Relaxed structures: La2AlSi

In La2AlSi, every Al atom was replaced by Zn, Ga or Ge. Each began in the structure of La2AlSi, and the atoms and the lattice relaxed within its symmetry.

La2AlSi (Pmc21), relaxed in vdW-DF3-opt2 (Quantum ESPRESSO):
{"group": "Pmc2_1", "cell": {"a": 4.126, "b": 6.118, "c": 8.524}, "sites": [["Al", "2a", 0, 0.3704, 0.6501], ["La", "2a", 0, 0.1298, 0.0003], ["La", "2b", 0.5, 0.3519, 0.3585], ["Si", "2b", 0.5, 0.1344, 0.7152]]}

La2AlSi (Pmc21), relaxed in rev-vdW-DF2 (VASP):
{"group": "Pmc2_1", "cell": {"a": 4.128, "b": 6.116, "c": 8.533}, "sites": [["Al", "2a", 0, 0.3707, 0.6503], ["La", "2a", 0, 0.1293, 0.0001], ["La", "2b", 0.5, 0.3513, 0.3585], ["Si", "2b", 0.5, 0.1346, 0.7152]]}

La2AlSi (Pmc21), relaxed in r2SCAN+SOC (our DFT code):
{"group": "Pmc2_1", "cell": {"a": 4.161, "b": 6.146, "c": 8.626}, "sites": [["Al", "2a", 0, 0.3672, 0.6512], ["La", "2a", 0, 0.1298, 0.9991], ["La", "2b", 0.5, 0.354, 0.3596], ["Si", "2b", 0.5, 0.1352, 0.7142]]}

La2AlSi (Pmc21), relaxed in HSEsol+SOC (our DFT code):
{"group": "Pmc2_1", "cell": {"a": 4.129, "b": 6.107, "c": 8.514}, "sites": [["Al", "2a", 0, 0.3692, 0.6511], ["La", "2a", 0, 0.1291, 0.9998], ["La", "2b", 0.5, 0.3541, 0.3588], ["Si", "2b", 0.5, 0.1357, 0.7144]]}

La2ZnSi (Pmc21), relaxed in PBEsol (our DFT code):
{"group": "Pmc2_1", "cell": {"a": 4.12, "b": 5.936, "c": 8.292}, "sites": [["La", "2a", 0, 0.1331, 0.0004], ["La", "2b", 0.5, 0.3586, 0.3579], ["Si", "2b", 0.5, 0.133, 0.7131], ["Zn", "2a", 0, 0.3626, 0.6527]]}

La2ZnSi (Pmc21), relaxed in r2SCAN+SOC (our DFT code):
{"group": "Pmc2_1", "cell": {"a": 4.19, "b": 5.997, "c": 8.483}, "sites": [["La", "2a", 0, 0.1307, 0.9982], ["La", "2b", 0.5, 0.3634, 0.3601], ["Si", "2b", 0.5, 0.1301, 0.712], ["Zn", "2a", 0, 0.3618, 0.6539]]}

La2ZnSi (Pmc21), relaxed in HSE06 (our DFT code):
{"group": "Pmc2_1", "cell": {"a": 4.23, "b": 6.046, "c": 8.439}, "sites": [["La", "2a", 0, 0.1293, 0.9985], ["La", "2b", 0.5, 0.3661, 0.36], ["Si", "2b", 0.5, 0.1263, 0.712], ["Zn", "2a", 0, 0.3612, 0.6536]]}

La2ZnSi (Pmc21), relaxed in HSEsol+SOC (our DFT code):
{"group": "Pmc2_1", "cell": {"a": 4.184, "b": 5.963, "c": 8.37}, "sites": [["La", "2a", 0, 0.1308, 0.9988], ["La", "2b", 0.5, 0.3656, 0.3599], ["Si", "2b", 0.5, 0.1278, 0.712], ["Zn", "2a", 0, 0.3605, 0.6534]]}

La2GaSi (Pmc21), relaxed in PBEsol (our DFT code):
{"group": "Pmc2_1", "cell": {"a": 4.073, "b": 6.019, "c": 8.38}, "sites": [["Ga", "2a", 0, 0.3728, 0.65], ["La", "2a", 0, 0.1316, 0.0006], ["La", "2b", 0.5, 0.3562, 0.3591], ["Si", "2b", 0.5, 0.1335, 0.7144]]}

La2GaSi (Pmc21), relaxed in r2SCAN+SOC (our DFT code):
{"group": "Pmc2_1", "cell": {"a": 4.137, "b": 6.09, "c": 8.53}, "sites": [["Ga", "2a", 0, 0.3707, 0.6501], ["La", "2a", 0, 0.1322, 0.9998], ["La", "2b", 0.5, 0.3588, 0.36], ["Si", "2b", 0.5, 0.1336, 0.7143]]}

La2GaSi (Pmc21), relaxed in HSE06 (our DFT code):
{"group": "Pmc2_1", "cell": {"a": 4.143, "b": 6.105, "c": 8.505}, "sites": [["Ga", "2a", 0, 0.3716, 0.6499], ["La", "2a", 0, 0.1307, 0.0001], ["La", "2b", 0.5, 0.3599, 0.3593], ["Si", "2b", 0.5, 0.1339, 0.7147]]}

La2GaSi (Pmc21), relaxed in HSEsol+SOC (our DFT code):
{"group": "Pmc2_1", "cell": {"a": 4.101, "b": 6.049, "c": 8.428}, "sites": [["Ga", "2a", 0, 0.3719, 0.6503], ["La", "2a", 0, 0.1313, 0.0004], ["La", "2b", 0.5, 0.3586, 0.3591], ["Si", "2b", 0.5, 0.1349, 0.7143]]}

La2GeSi (Pmc21), relaxed in PBEsol (our DFT code):
{"group": "Pmc2_1", "cell": {"a": 4.019, "b": 6.01, "c": 8.391}, "sites": [["Ge", "2a", 0, 0.3742, 0.6466], ["La", "2a", 0, 0.1339, 0.0002], ["La", "2b", 0.5, 0.3625, 0.3611], ["Si", "2b", 0.5, 0.1252, 0.7161]]}

La2GeSi (Pmc21), relaxed in vdW-DF3-opt2 (Quantum ESPRESSO):
{"group": "Pmc2_1", "cell": {"a": 4.051, "b": 6.052, "c": 8.44}, "sites": [["Ge", "2a", 0, 0.3758, 0.6457], ["La", "2a", 0, 0.134, 0.0005], ["La", "2b", 0.5, 0.3631, 0.361], ["Si", "2b", 0.5, 0.1233, 0.7169]]}

La2GeSi (Pmc21), relaxed in rev-vdW-DF2 (VASP):
{"group": "Pmc2_1", "cell": {"a": 4.055, "b": 6.054, "c": 8.452}, "sites": [["Ge", "2a", 0, 0.3758, 0.6459], ["La", "2a", 0, 0.1339, 0.0003], ["La", "2b", 0.5, 0.3626, 0.3611], ["Si", "2b", 0.5, 0.1234, 0.7169]]}

La2GeSi (Pmc21), relaxed in r2SCAN+SOC (our DFT code):
{"group": "Pmc2_1", "cell": {"a": 4.069, "b": 6.099, "c": 8.521}, "sites": [["Ge", "2a", 0, 0.3736, 0.6463], ["La", "2a", 0, 0.1339, 0.0003], ["La", "2b", 0.5, 0.3626, 0.3611], ["Si", "2b", 0.5, 0.1257, 0.7164]]}

La2GeSi (Pmc21), relaxed in HSE06 (our DFT code):
{"group": "Pmc2_1", "cell": {"a": 4.063, "b": 6.082, "c": 8.495}, "sites": [["Ge", "2a", 0, 0.3733, 0.6459], ["La", "2a", 0, 0.133, 0.9998], ["La", "2b", 0.5, 0.3632, 0.3616], ["Si", "2b", 0.5, 0.1259, 0.7168]]}

La2GeSi (Pmc21), relaxed in HSEsol+SOC (our DFT code):
{"group": "Pmc2_1", "cell": {"a": 4.027, "b": 6.027, "c": 8.427}, "sites": [["Ge", "2a", 0, 0.373, 0.6462], ["La", "2a", 0, 0.1338, 0.9998], ["La", "2b", 0.5, 0.363, 0.3616], ["Si", "2b", 0.5, 0.1262, 0.7165]]}
